Relaxed structures from a DFT study of these cases:
- the reaction Zr(PMe3)* + PMe3(g) → Zr(PMe3)2* at the added Zr atom (originally bonded to 6 F) on β-ZrF4(100) with one added ZrF4 unit
- the reaction Zr(PMe3)2* + 4 F* → ZrF4(PMe3)2(g) at the added Zr atom (originally bonded to 6 F) on β-ZrF4(100) with one added ZrF4 unit
- the reaction Zr* + 4 F* → ZrF4(g) at the added Zr atom (originally bonded to 6 F) on β-ZrF4(100) with one added ZrF4 unit
- the reaction Zr* + 4 F* + 2 PMe3(g) → ZrF4(PMe3)2(g) at the added Zr atom (originally bonded to 6 F) on β-ZrF4(100) with one added ZrF4 unit
- the etch reaction ZrF4(s) + 2 PMe3(g) → ZrF4(PMe3)2(g) of bulk ZrF4 (C2/c)
- the added Zr atom (originally bonded to 6 F) carrying 1 PMe3 on β-ZrF4(100) with one added ZrF4 unit
- the added Zr atom (originally bonded to 6 F) carrying 2 PMe3 on β-ZrF4(100) with one added ZrF4 unit

They can include metastable forms and reference structures, such as a clean host or a free molecule. Learned potentials proposed many of the starting structures, and made any amorphous part.

A slab (C6F132H18P2Zr33), relaxed in r2SCAN+rVV10 with the first 54 atoms held:
191
Lattice="12.5928 0 0 3.1541 12.1914 0 0 0 35" pbc="T T F"
F 8.293 0.229 6.013
F 3.203 1.425 6
F 3.574 6.325 6.014
F 11.076 7.521 6
F 10.513 4.226 6.604
F 6.764 6.041 6.618
F 5.794 10.322 6.604
F 14.638 12.137 6.617
F 1.495 4.386 6.896
F 9.369 10.482 6.896
F 5.878 0.895 7.079
F 13.751 6.991 7.079
F 4.005 3.724 7.285
F 11.879 9.819 7.285
Zr 4.113 1.719 7.613
Zr 2.83 5.574 7.57
Zr 11.987 7.815 7.613
Zr 10.704 11.67 7.57
F 10.845 2.102 8.087
F 6.126 8.197 8.088
F 8.74 5.354 8.188
F 4.021 11.45 8.188
F 11.486 5.972 8.32
F 6.767 12.068 8.32
F 4.787 5.819 8.4
F 12.66 11.915 8.4
Zr 11.532 0.152 8.48
Zr 10.416 4.125 8.471
Zr 6.812 6.248 8.48
Zr 5.697 10.221 8.471
F 7.436 0.999 9.049
F 2.662 2.151 9
F 2.717 7.094 9.049
F 10.536 8.247 9.001
F 0.376 1.393 9.327
F 5.309 2.244 9.284
F 8.855 3.015 9.265
F 12.305 3.808 9.312
F 6.688 4.335 9.289
F 8.249 7.488 9.327
F 13.182 8.34 9.285
F 4.135 9.111 9.265
F 7.586 9.904 9.312
F 14.561 10.431 9.289
F 2.225 4.56 9.396
F 10.1 10.656 9.396
F 10.72 0.757 10.428
Zr 7.088 2.545 10.386
Zr 1.327 2.974 10.4
F 10.132 5.055 10.414
F 6.001 6.853 10.428
Zr 2.369 8.641 10.386
Zr 9.201 9.069 10.4
F 5.413 11.15 10.414
F 14.084 7.052 11.44
F 9.705 7.292 11.44
F 10.993 9.417 11.449
F 6.192 0.984 11.462
F 1.84 1.195 11.457
F 8.638 1.625 11.481
F 3.101 3.361 11.488
F 5.612 3.496 11.542
F 8.033 4.03 11.472
F 3.93 7.747 11.512
F 3.318 10.143 11.475
F 8.658 10.748 11.52
F 12.286 2.457 11.565
F 13.417 4.632 11.572
F 7.553 8.557 11.555
F 13.513 9.585 11.561
Zr 9.384 5.389 12.332
F 7.488 6.172 12.322
Zr 4.668 11.482 12.35
F 12.228 0.1 12.355
Zr 10.606 1.469 12.359
F 10.296 3.484 12.367
Zr 5.894 7.56 12.373
F 5.584 9.595 12.416
F 5.082 5.701 12.807
F 11.392 5.679 12.767
F 6.675 11.808 12.773
F 13.005 11.785 12.758
F 10.589 11.316 12.97
F 12.46 7.891 13.141
Zr 12.166 9.929 13.136
F 4.635 1.795 13.213
Zr 4.302 3.809 13.167
F 2.682 5.178 13.222
Zr 13.389 6.002 13.194
Zr 8.696 12.078 13.162
F 9.383 6.761 13.923
F 2.218 7.428 13.882
F 1.489 0.609 13.988
F 9.28 1.801 13.961
F 2.606 2.799 13.958
F 6.286 3.633 14.009
F 8.671 4.353 14.028
F 4.639 7.94 14.049
F 7.129 7.911 14.038
F 10.527 9.018 13.987
F 8.385 10.165 13.997
F 6.909 1.189 14.079
F 11.794 1.854 14.082
F 13.047 4.053 14.064
F 3.883 10.399 14.073
F 13.996 9.746 14.154
F 11.914 10.933 15.038
F 4.855 0.174 15.137
Zr 0.972 2.308 15.113
Zr 7.842 2.761 15.136
F 4.197 4.436 15.126
F 12.782 6.321 15.12
Zr 8.883 8.389 15.117
Zr 3.076 8.789 15.137
F 10.597 7.583 16.016
F 9.647 3.153 16.106
F 3.561 6.92 16.107
F 0.208 0.69 16.238
F 2.64 1.41 16.194
F 6.05 2.3 16.217
F 1.927 3.802 16.222
F 7.325 9.18 16.231
F 9.702 10.011 16.225
F 8.265 1.001 16.283
F 8.195 6.846 16.332
F 14.062 8.197 16.252
F 15.073 10.412 16.426
F 12.176 3.092 16.477
F 7.464 4.305 16.468
F 4.67 9.183 16.496
Zr 4.524 1.184 17.008
Zr 3.347 5.099 17.05
F 12.131 9.398 16.991
Zr 11.181 11.216 16.972
F 5.403 5.476 17.202
Zr 12.379 7.28 17.202
F 14.072 5.922 17.328
F 6.837 11.477 17.263
F 6.266 0.055 17.418
F 4.044 3.157 17.445
F 11.526 5.425 17.43
F 13.11 11.768 17.595
Zr 10.713 3.47 17.944
Zr 6.143 9.678 17.938
Zr 15.173 11.809 17.888
Zr 7.325 5.809 17.985
F 6.195 7.622 18.056
F 4.504 11.198 18.068
F 9.203 4.884 18.197
F 11.758 1.524 18.429
F 10.736 7.795 18.505
F 9.324 2.325 18.62
F 8.066 9.608 18.701
F 13.228 7.744 18.832
F 10.716 10.519 18.763
F 4.391 1.121 18.905
F 3.416 5.261 18.927
F 8.361 7.065 19.18
F 6.748 4.746 19.439
F 11.566 3.86 19.603
F 14.898 11.056 19.592
F 5.61 9.611 19.749
H 6.579 0.879 19.878
Zr 9.633 8.778 20.047
H 12.41 5.744 20.491
H 6.992 12.03 20.635
H 9.447 4.595 20.664
H 7.966 0.325 20.83
C 6.898 0.545 20.862
F 11.26 9.226 21.009
P 9.16 11.222 21.331
F 8.246 8.539 21.391
C 12.178 6.159 21.467
H 6.716 1.348 21.579
C 9.438 5.098 21.627
P 10.427 6.621 21.579
H 12.766 7.067 21.603
C 7.425 11.7 21.575
H 8.407 5.372 21.855
H 6.877 10.826 21.928
H 12.437 5.427 22.234
H 4.189 0.319 22.303
H 9.813 4.412 22.389
H 10.791 10.723 23.038
C 9.725 10.947 23.041
C 10.294 7.21 23.298
H 10.913 8.098 23.42
H 9.257 7.466 23.514
H 9.186 10.099 23.462
H 9.537 11.832 23.653
H 10.633 6.438 23.992

A slab (C6F132H18P2Zr33), relaxed in r2SCAN+rVV10 with the first 54 atoms held:
191
Lattice="12.5928 0 0 3.1541 12.1914 0 0 0 35" pbc="T T F"
F 8.293 0.229 6.013
F 3.203 1.425 6
F 3.574 6.325 6.014
F 11.076 7.521 6
F 10.513 4.226 6.604
F 6.764 6.041 6.618
F 5.794 10.322 6.604
F 14.638 12.137 6.617
F 1.495 4.386 6.896
F 9.369 10.482 6.896
F 5.878 0.895 7.079
F 13.751 6.991 7.079
F 4.005 3.724 7.285
F 11.879 9.819 7.285
Zr 4.113 1.719 7.613
Zr 2.83 5.574 7.57
Zr 11.987 7.815 7.613
Zr 10.704 11.67 7.57
F 10.845 2.102 8.087
F 6.126 8.197 8.088
F 8.74 5.354 8.188
F 4.021 11.45 8.188
F 11.486 5.972 8.32
F 6.767 12.068 8.32
F 4.787 5.819 8.4
F 12.66 11.915 8.4
Zr 11.532 0.152 8.48
Zr 10.416 4.125 8.471
Zr 6.812 6.248 8.48
Zr 5.697 10.221 8.471
F 7.436 0.999 9.049
F 2.662 2.151 9
F 2.717 7.094 9.049
F 10.536 8.247 9.001
F 0.376 1.393 9.327
F 5.309 2.244 9.284
F 8.855 3.015 9.265
F 12.305 3.808 9.312
F 6.688 4.335 9.289
F 8.249 7.488 9.327
F 13.182 8.34 9.285
F 4.135 9.111 9.265
F 7.586 9.904 9.312
F 14.561 10.431 9.289
F 2.225 4.56 9.396
F 10.1 10.656 9.396
F 10.72 0.757 10.428
Zr 7.088 2.545 10.386
Zr 1.327 2.974 10.4
F 10.132 5.055 10.414
F 6.001 6.853 10.428
Zr 2.369 8.641 10.386
Zr 9.201 9.069 10.4
F 5.413 11.15 10.414
F 6.207 0.955 11.431
F 1.819 1.183 11.438
F 14.063 7.053 11.441
F 8.64 1.641 11.488
F 3.083 3.323 11.507
F 8.032 4.048 11.47
F 13.378 4.65 11.521
F 9.704 7.29 11.453
F 3.914 7.737 11.504
F 10.989 9.46 11.455
F 3.31 10.148 11.473
F 8.684 10.746 11.531
F 12.28 2.455 11.562
F 5.627 3.487 11.562
F 7.558 8.558 11.562
F 13.502 9.554 11.559
Zr 4.662 11.488 12.342
F 12.208 0.089 12.387
Zr 10.601 1.461 12.37
F 10.295 3.487 12.393
Zr 9.38 5.386 12.357
F 7.489 6.185 12.36
Zr 5.891 7.56 12.359
F 5.568 9.581 12.386
F 6.662 11.801 12.742
F 12.96 11.773 12.746
F 5.087 5.697 12.756
F 11.394 5.694 12.767
F 4.594 1.792 13.128
F 2.685 5.154 13.098
Zr 13.403 5.977 13.142
Zr 8.676 12.094 13.149
Zr 4.312 3.822 13.183
F 12.499 7.89 13.237
Zr 12.16 9.913 13.173
F 10.558 11.299 13.153
F 1.519 0.678 13.948
F 2.23 7.318 13.939
F 10.425 8.931 13.85
F 6.871 1.302 13.951
F 9.288 1.767 13.985
F 13.106 4.019 13.996
F 9.373 6.722 13.97
F 4.606 7.891 14.012
F 14.161 9.749 14.019
F 8.258 10.178 13.973
F 11.801 1.881 14.07
F 2.708 2.841 14.11
F 6.204 3.664 14.112
F 8.639 4.29 14.052
F 7.082 7.952 14.064
F 3.963 10.431 14.076
F 4.836 0.232 15.109
Zr 0.978 2.315 15.124
F 4.138 4.663 15.102
F 12.769 6.22 15.098
Zr 8.839 8.467 15.081
Zr 3.085 8.799 15.08
F 12.048 10.565 15.104
Zr 7.817 2.693 15.159
F 9.741 10.14 15.988
F 12.759 0.653 16.143
F 10.571 7.717 16.119
F 13.918 8.237 16.102
F 8.107 0.814 16.152
F 9.586 2.979 16.211
F 8.188 6.817 16.209
F 4.831 9.221 16.249
F 2.565 1.446 16.268
F 6.058 2.251 16.264
F 1.865 3.941 16.26
F 3.517 7.046 16.269
F 7.469 9.19 16.429
F 12.174 3.053 16.453
F 7.474 4.273 16.514
F 15.225 10.239 16.523
Zr 4.494 1.142 17.034
Zr 12.354 7.205 17.003
F 13.268 11.795 17.034
Zr 3.353 5.134 17.065
F 11.401 5.374 17.056
F 5.415 5.453 17.237
Zr 11.164 11.136 17.166
F 6.765 11.464 17.202
F 4.046 3.178 17.347
F 12.187 9.331 17.368
F 14.043 6.105 17.514
F 9.308 12.183 17.52
Zr 15.113 11.838 17.815
Zr 10.733 3.513 17.94
Zr 7.375 5.87 17.898
Zr 5.954 9.687 17.912
F 6.252 7.617 17.989
F 4.488 11.342 18.067
F 9.237 4.969 18.194
F 11.719 1.551 18.408
F 9.999 9.801 18.457
F 11.8 7.262 18.834
F 4.212 1.15 18.918
F 9.387 2.515 18.863
F 3.405 5.204 18.947
F 8.598 7.318 18.872
F 11.579 11.793 18.893
F 7.491 9.761 19.186
F 4.751 9.193 19.299
F 11.801 4.071 19.416
F 14.678 11.02 19.456
F 6.868 5.13 19.564
H 6.316 0.964 20.067
Zr 9.326 8.86 20.19
H 9.523 4.543 20.699
H 12.28 5.795 20.749
H 6.739 12.087 20.688
F 11.018 9.322 21.008
H 7.655 0.463 21.094
C 6.58 0.638 21.069
F 7.941 8.526 21.512
P 8.872 11.284 21.47
C 9.364 5.051 21.647
C 7.115 11.712 21.638
C 11.994 6.285 21.675
P 10.218 6.655 21.672
H 6.309 1.417 21.785
H 8.293 5.216 21.763
H 12.538 7.227 21.758
H 6.563 10.814 21.915
H 3.82 0.291 22.399
H 9.728 4.414 22.455
H 12.242 5.639 22.52
H 10.449 10.749 23.212
C 9.383 10.973 23.191
C 9.947 7.208 23.39
H 8.885 7.389 23.553
H 10.495 8.135 23.56
H 8.832 10.119 23.584
H 9.184 11.848 23.814
H 10.304 6.451 24.09

A slab (C6F132H18P2Zr33), relaxed in r2SCAN+rVV10 with the first 54 atoms held:
191
Lattice="12.5928 0 0 3.1541 12.1914 0 0 0 35" pbc="T T F"
F 8.293 0.229 6.013
F 3.203 1.425 6
F 3.574 6.325 6.014
F 11.076 7.521 6
F 10.513 4.226 6.604
F 6.764 6.041 6.618
F 5.794 10.322 6.604
F 14.638 12.137 6.617
F 1.495 4.386 6.896
F 9.369 10.482 6.896
F 5.878 0.895 7.079
F 13.751 6.991 7.079
F 4.005 3.724 7.285
F 11.879 9.819 7.285
Zr 4.113 1.719 7.613
Zr 2.83 5.574 7.57
Zr 11.987 7.815 7.613
Zr 10.704 11.67 7.57
F 10.845 2.102 8.087
F 6.126 8.197 8.088
F 8.74 5.354 8.188
F 4.021 11.45 8.188
F 11.486 5.972 8.32
F 6.767 12.068 8.32
F 4.787 5.819 8.4
F 12.66 11.915 8.4
Zr 11.532 0.152 8.48
Zr 10.416 4.125 8.471
Zr 6.812 6.248 8.48
Zr 5.697 10.221 8.471
F 7.436 0.999 9.049
F 2.662 2.151 9
F 2.717 7.094 9.049
F 10.536 8.247 9.001
F 0.376 1.393 9.327
F 5.309 2.244 9.284
F 8.855 3.015 9.265
F 12.305 3.808 9.312
F 6.688 4.335 9.289
F 8.249 7.488 9.327
F 13.182 8.34 9.285
F 4.135 9.111 9.265
F 7.586 9.904 9.312
F 14.561 10.431 9.289
F 2.225 4.56 9.396
F 10.1 10.656 9.396
F 10.72 0.757 10.428
Zr 7.088 2.545 10.386
Zr 1.327 2.974 10.4
F 10.132 5.055 10.414
F 6.001 6.853 10.428
Zr 2.369 8.641 10.386
Zr 9.201 9.069 10.4
F 5.413 11.15 10.414
F 6.27 0.934 11.425
F 14.064 7.051 11.446
F 9.682 7.285 11.446
F 1.836 1.196 11.456
F 8.656 1.647 11.475
F 3.07 3.379 11.514
F 5.626 3.528 11.522
F 8.032 4.056 11.464
F 13.407 4.653 11.539
F 3.912 7.734 11.512
F 7.532 8.555 11.519
F 10.994 9.415 11.466
F 3.302 10.153 11.465
F 12.281 2.463 11.561
F 13.505 9.551 11.593
F 8.669 10.711 11.568
Zr 4.661 11.484 12.342
F 12.224 0.106 12.365
Zr 10.598 1.465 12.364
F 10.297 3.487 12.394
Zr 9.379 5.38 12.355
F 7.474 6.187 12.401
Zr 5.888 7.559 12.365
F 5.544 9.577 12.377
F 6.663 11.757 12.729
F 5.071 5.695 12.801
F 11.404 5.682 12.768
F 13.001 11.773 12.78
F 4.612 1.791 12.932
F 10.593 11.318 13.022
Zr 8.676 12.102 13.137
Zr 4.321 3.796 13.179
F 2.683 5.142 13.244
Zr 13.407 5.984 13.158
Zr 12.147 9.927 13.186
F 12.474 7.887 13.251
F 9.232 1.774 13.946
F 9.401 6.739 13.935
F 2.233 7.397 13.894
F 10.444 8.97 13.928
F 1.5 0.628 13.985
F 6.254 3.553 14.032
F 13.095 3.988 13.986
F 8.636 4.318 14.04
F 7.147 8.106 13.983
F 6.813 1.152 14.145
F 11.768 1.869 14.077
F 2.728 2.749 14.092
F 4.649 7.914 14.055
F 14.048 9.76 14.136
F 3.907 10.399 14.066
F 8.406 10.346 14.202
F 4.472 0.495 14.939
Zr 0.958 2.304 15.118
F 12.83 6.197 15.119
Zr 8.858 8.384 15.137
Zr 3.084 8.797 15.119
F 11.921 10.764 15.14
Zr 7.852 2.707 15.194
F 4.241 4.472 15.156
F 8.008 6.729 16.039
F 12.658 0.653 16.148
F 9.668 3.123 16.122
F 10.565 7.461 16.113
F 1.924 3.921 16.188
F 3.539 6.956 16.176
F 13.981 8.21 16.197
F 8.251 0.945 16.254
F 6.024 2.265 16.28
F 9.848 9.771 16.255
F 2.44 1.474 16.379
F 4.724 9.217 16.397
F 7.442 9.155 16.431
F 12.227 3.075 16.496
F 7.467 4.235 16.52
F 15.117 10.332 16.482
F 9.207 11.973 16.755
Zr 4.445 1.12 16.878
F 6.641 11.493 17.022
Zr 3.387 5.089 17.068
Zr 12.385 7.181 17.055
Zr 11.107 11.171 17.13
F 11.44 5.359 17.244
F 5.413 5.448 17.256
F 12.094 9.297 17.305
F 4.004 3.053 17.513
F 14.11 6.027 17.455
F 13.116 11.711 17.525
Zr 7.429 5.885 17.912
Zr 15.137 11.828 17.877
Zr 10.763 3.45 17.979
Zr 6.041 9.71 17.965
F 6.228 7.656 18.059
F 4.479 11.277 18.085
F 9.166 4.751 18.301
F 11.908 1.543 18.475
F 8.663 7.246 18.531
F 9.464 2.187 18.592
F 7.57 0.247 18.715
F 10.198 10.167 18.708
F 4.852 0.734 18.795
F 12.272 7.266 18.932
F 3.418 5.155 18.954
F 7.641 10.269 19.037
F 14.827 11.009 19.549
F 11.595 3.977 19.598
F 6.811 5.261 19.606
F 5.115 9.36 19.585
H 5.098 3.341 19.909
Zr 9.247 11.49 20.147
H 8.035 3.023 20.166
H 10.179 7.408 20.331
H 7.318 7.778 20.592
C 5.01 3.001 20.94
H 4.039 2.52 21.066
C 7.876 2.712 21.194
P 6.316 1.8 21.317
C 10.319 7.858 21.312
H 11.308 8.317 21.337
F 10.81 11.388 21.284
F 7.699 11.72 21.309
H 8.695 2.051 21.479
H 5.074 3.876 21.589
C 7.469 8.251 21.56
P 9.056 9.13 21.57
H 6.659 8.961 21.727
H 7.862 3.593 21.839
H 10.258 7.084 22.08
H 7.449 7.48 22.334
C 6.136 1.505 23.105
H 5.167 1.045 23.295
C 9.259 9.614 23.314
H 6.921 0.825 23.435
H 10.238 10.074 23.444
H 8.49 10.341 23.575
H 6.212 2.442 23.66
H 9.174 8.745 23.97

A slab (C6F132H18P2Zr33), relaxed in r2SCAN+rVV10 with the first 54 atoms held:
191
Lattice="12.5928 0 0 3.1541 12.1914 0 0 0 35" pbc="T T F"
F 8.293 0.229 6.013
F 3.203 1.425 6
F 3.574 6.325 6.014
F 11.076 7.521 6
F 10.513 4.226 6.604
F 6.764 6.041 6.618
F 5.794 10.322 6.604
F 14.638 12.137 6.617
F 1.495 4.386 6.896
F 9.369 10.482 6.896
F 5.878 0.895 7.079
F 13.751 6.991 7.079
F 4.005 3.724 7.285
F 11.879 9.819 7.285
Zr 4.113 1.719 7.613
Zr 2.83 5.574 7.57
Zr 11.987 7.815 7.613
Zr 10.704 11.67 7.57
F 10.845 2.102 8.087
F 6.126 8.197 8.088
F 8.74 5.354 8.188
F 4.021 11.45 8.188
F 11.486 5.972 8.32
F 6.767 12.068 8.32
F 4.787 5.819 8.4
F 12.66 11.915 8.4
Zr 11.532 0.152 8.48
Zr 10.416 4.125 8.471
Zr 6.812 6.248 8.48
Zr 5.697 10.221 8.471
F 7.436 0.999 9.049
F 2.662 2.151 9
F 2.717 7.094 9.049
F 10.536 8.247 9.001
F 0.376 1.393 9.327
F 5.309 2.244 9.284
F 8.855 3.015 9.265
F 12.305 3.808 9.312
F 6.688 4.335 9.289
F 8.249 7.488 9.327
F 13.182 8.34 9.285
F 4.135 9.111 9.265
F 7.586 9.904 9.312
F 14.561 10.431 9.289
F 2.225 4.56 9.396
F 10.1 10.656 9.396
F 10.72 0.757 10.428
Zr 7.088 2.545 10.386
Zr 1.327 2.974 10.4
F 10.132 5.055 10.414
F 6.001 6.853 10.428
Zr 2.369 8.641 10.386
Zr 9.201 9.069 10.4
F 5.413 11.15 10.414
F 6.209 0.949 11.425
F 1.819 1.187 11.44
F 14.065 7.051 11.446
F 8.64 1.642 11.492
F 3.084 3.325 11.503
F 8.031 4.052 11.468
F 13.376 4.651 11.527
F 9.704 7.289 11.453
F 3.912 7.736 11.491
F 10.984 9.46 11.469
F 3.308 10.153 11.461
F 8.686 10.74 11.536
F 12.276 2.459 11.56
F 5.633 3.479 11.567
F 7.559 8.558 11.563
F 13.5 9.552 11.566
Zr 4.66 11.488 12.341
F 12.206 0.095 12.384
Zr 10.599 1.461 12.373
F 10.29 3.486 12.397
Zr 9.378 5.384 12.359
F 7.49 6.189 12.367
Zr 5.888 7.559 12.356
F 5.563 9.579 12.386
F 5.093 5.686 12.735
F 6.664 11.794 12.743
F 11.391 5.689 12.777
F 12.96 11.771 12.757
F 4.59 1.793 13.119
F 2.688 5.16 13.085
Zr 13.403 5.979 13.142
Zr 8.679 12.096 13.144
Zr 4.311 3.825 13.183
F 12.492 7.883 13.226
Zr 12.162 9.908 13.184
F 10.56 11.294 13.172
F 1.521 0.68 13.95
F 6.882 1.31 13.936
F 10.437 8.929 13.885
F 9.294 1.768 13.996
F 13.109 4.047 14.018
F 9.369 6.728 13.968
F 2.206 7.298 13.976
F 4.575 7.861 13.975
F 14.145 9.736 14.037
F 8.269 10.172 13.994
F 3.926 10.436 14.038
F 11.811 1.894 14.065
F 2.703 2.853 14.107
F 6.193 3.659 14.13
F 8.628 4.289 14.055
F 7.067 7.961 14.072
F 4.858 0.24 15.083
Zr 0.981 2.316 15.127
F 4.143 4.686 15.096
F 12.715 6.246 15.121
Zr 8.825 8.455 15.092
Zr 3.104 8.798 15.091
F 12.048 10.562 15.132
Zr 7.807 2.691 15.168
F 9.748 10.109 16.032
F 12.752 0.653 16.148
F 10.566 7.694 16.131
F 13.906 8.24 16.109
F 4.897 9.25 16.084
F 8.117 0.787 16.16
F 9.581 2.98 16.213
F 8.162 6.782 16.182
F 2.552 1.48 16.262
F 6.075 2.202 16.279
F 1.871 3.978 16.266
F 3.508 7.056 16.283
F 12.174 3.066 16.442
F 7.451 4.261 16.531
F 7.496 9.152 16.495
F 2.682 10.23 16.547
Zr 4.471 1.099 17.028
Zr 12.359 7.193 16.99
F 6.702 11.442 17.023
Zr 3.384 5.135 17.075
F 11.419 5.374 17.123
F 13.285 11.768 17.087
Zr 11.171 11.123 17.156
F 4.085 3.182 17.313
F 5.428 5.534 17.262
F 12.204 9.307 17.397
F 9.288 12.131 17.531
F 14.02 6.138 17.568
Zr 15.157 11.818 17.848
Zr 10.746 3.454 17.945
Zr 7.424 5.87 17.927
Zr 5.916 9.681 17.9
F 9.23 4.853 18.223
F 6.391 7.646 18.164
F 4.527 11.421 18.168
F 11.798 1.549 18.411
F 10.04 9.698 18.518
F 4.307 9.005 18.709
F 9.437 2.38 18.839
F 8.788 7.229 18.792
F 11.552 7.333 18.829
F 4.055 1.102 18.871
F 11.547 11.753 18.91
F 3.393 5.154 18.955
F 11.78 4.052 19.431
F 7.037 10.084 19.39
F 14.629 11.093 19.509
F 6.883 5.119 19.579
H 6.448 0.519 20.038
Zr 10.021 8.416 20.143
H 8.087 12.057 20.669
H 9.63 3.933 20.804
C 5.954 0.136 20.929
H 12.171 11.814 21.113
H 12.468 5.1 21.204
F 8.429 8.332 21.215
F 11.649 8.55 21.19
P 9.992 10.865 21.521
H 8.285 4.79 21.551
H 5.944 0.912 21.697
C 9.34 4.541 21.657
P 10.314 6.076 21.739
C 11.636 11.478 21.999
C 12.026 5.566 22.079
H 12.597 6.46 22.331
H 12.201 10.668 22.459
H 9.488 3.959 22.57
H 8.382 0.115 22.703
H 12.054 4.867 22.918
H 8.166 10.219 22.959
C 9.192 10.544 23.128
H 8.778 7.052 23.344
C 9.817 6.728 23.372
H 10.447 7.582 23.621
H 9.72 9.751 23.658
H 9.198 11.447 23.742
H 9.947 5.962 24.139

A molecule (C6F4H18P2Zr), relaxed in r2SCAN+rVV10:
31
C6F4H18P2Zr
Zr 1.776 -0.873 0.863
F 0.473 -2.338 0.741
F 2.193 1.022 0.552
F 2.175 -0.978 2.752
F 3.238 -1.67 -0.121
P -0.51 0.581 1.783
C -0.034 1.341 3.371
C -2.088 -0.247 2.166
C -1.009 2.033 0.798
H 0.216 0.554 4.082
H -0.831 1.969 3.774
H 0.861 1.942 3.213
H -2.809 0.439 2.614
H -1.896 -1.07 2.855
H -2.509 -0.671 1.254
H -1.468 1.715 -0.138
H -1.719 2.661 1.341
H -0.115 2.611 0.564
P 0.604 -0.634 -1.736
C 1.372 -1.911 -2.786
C -1.169 -1.044 -1.866
C 0.773 0.885 -2.729
H 1.235 -2.883 -2.31
H 2.443 -1.723 -2.852
H 0.935 -1.928 -3.787
H -1.481 -1.155 -2.907
H -1.772 -0.265 -1.4
H -1.343 -1.978 -1.33
H 0.37 0.76 -3.736
H 1.829 1.15 -2.792
H 0.256 1.706 -2.232
